Relaxed crystal structures

TcO2 (P21/c), relaxed in r2SCAN:
{"group": "P2_1/c", "cell": {"a": 5.507, "b": 4.804, "c": 5.532, "beta": 117.83}, "sites": [["Tc", "4e", 0.2375, 0.0079, 0.2208], ["O", "4e", 0.1139, 0.7014, 0.379], ["O", "4e", 0.3938, 0.1838, 0.5944]]}

RbLaTc2O6 (Fm-3m), relaxed in r2SCAN:
{"group": "Fm-3m", "cell": {"a": 7.947}, "sites": [["Rb", "4a", 0, 0, 0], ["La", "4b", 0.5, 0.5, 0.5], ["Tc", "8c", 0.25, 0.25, 0.25], ["O", "24d", 0, 0.25, 0.25]]}

BaPbTc2O6 (Fm-3m), relaxed in r2SCAN:
{"group": "Fm-3m", "cell": {"a": 8.019}, "sites": [["Ba", "4a", 0, 0, 0], ["Pb", "4b", 0.5, 0.5, 0.5], ["Tc", "8c", 0.25, 0.25, 0.25], ["O", "24d", 0, 0.25, 0.25]]}
